Relaxed crystal structures

Mg2Mn(PO4)2 (P21/c), relaxed in r2SCAN+U:
{"group": "P2_1/c", "cell": {"a": 5.095, "b": 8.413, "c": 8.977, "beta": 121.08}, "sites": [["Mg", "4e", 0.0126, 0.1406, 0.6071], ["Mn", "2a", 0, 0, 0], ["P", "4e", 0.3298, 0.6986, 0.2973], ["O", "4e", 0.1704, 0.6372, 0.7379], ["O", "4e", 0.1783, 0.5791, 0.1449], ["O", "4e", 0.2714, 0.6524, 0.4435], ["O", "4e", 0.3277, 0.2067, 0.1371]]}

Ca5MnO6 (C2/m), relaxed in r2SCAN+U:
{"group": "C2/m", "cell": {"a": 17.358, "b": 3.354, "c": 5.802, "beta": 109.39}, "sites": [["Ca", "2a", 0, 0, 0], ["Ca", "4i", 0.1647, 0, 0.8299], ["Ca", "4i", 0.335, 0, 0.6657], ["Mn", "2d", 0, 0.5, 0.5], ["O", "4i", 0.0793, 0, 0.4197], ["O", "4i", 0.2491, 0, 0.2521], ["O", "4i", 0.418, 0, 0.0893]]}

Ca5MnO6 (C2/m), relaxed in r2SCAN+U:
{"group": "C2/m", "cell": {"a": 5.801, "b": 10.052, "c": 5.796, "beta": 109.44}, "sites": [["Mn", "2a", 0, 0, 0], ["Ca", "4g", 0, 0.3331, 0], ["Ca", "2d", 0, 0.5, 0.5], ["Ca", "4h", 0, 0.1647, 0.5], ["O", "4i", 0.7556, 0, 0.2451], ["O", "8j", 0.2458, 0.1633, 0.2473]]}

Ca5MnO6 (C2/m), relaxed in r2SCANh:
{"group": "C2/m", "cell": {"a": 17.334, "b": 3.345, "c": 5.791, "beta": 109.42}, "sites": [["Ca", "2a", 0, 0, 0], ["Ca", "4i", 0.1647, 0, 0.8296], ["Ca", "4i", 0.3351, 0, 0.6659], ["Mn", "2d", 0, 0.5, 0.5], ["O", "4i", 0.0791, 0, 0.4197], ["O", "4i", 0.249, 0, 0.2521], ["O", "4i", 0.4182, 0, 0.0907]]}

Mg3MnO4 (C2/m), relaxed in r2SCAN+U:
{"group": "C2/m", "cell": {"a": 10.037, "b": 3.011, "c": 5.241, "beta": 100.13}, "sites": [["Mn", "2a", 0, 0, 0], ["Mg", "2d", 0, 0.5, 0.5], ["Mg", "4i", 0.7489, 0, 0.2509], ["O", "4i", 0.1262, 0, 0.3829], ["O", "4i", 0.3684, 0, 0.1318]]}

MnZr(BO3)2 (R-3), relaxed in r2SCAN+U:
{"group": "R-3", "cell": {"a": 4.83, "c": 15.471}, "sites": [["Mn", "3a", 0, 0, 0], ["Zr", "3b", 0, 0, 0.5], ["B", "6c", 0, 0, 0.2487], ["O", "18f", 0.0137, 0.2918, 0.2478]]}
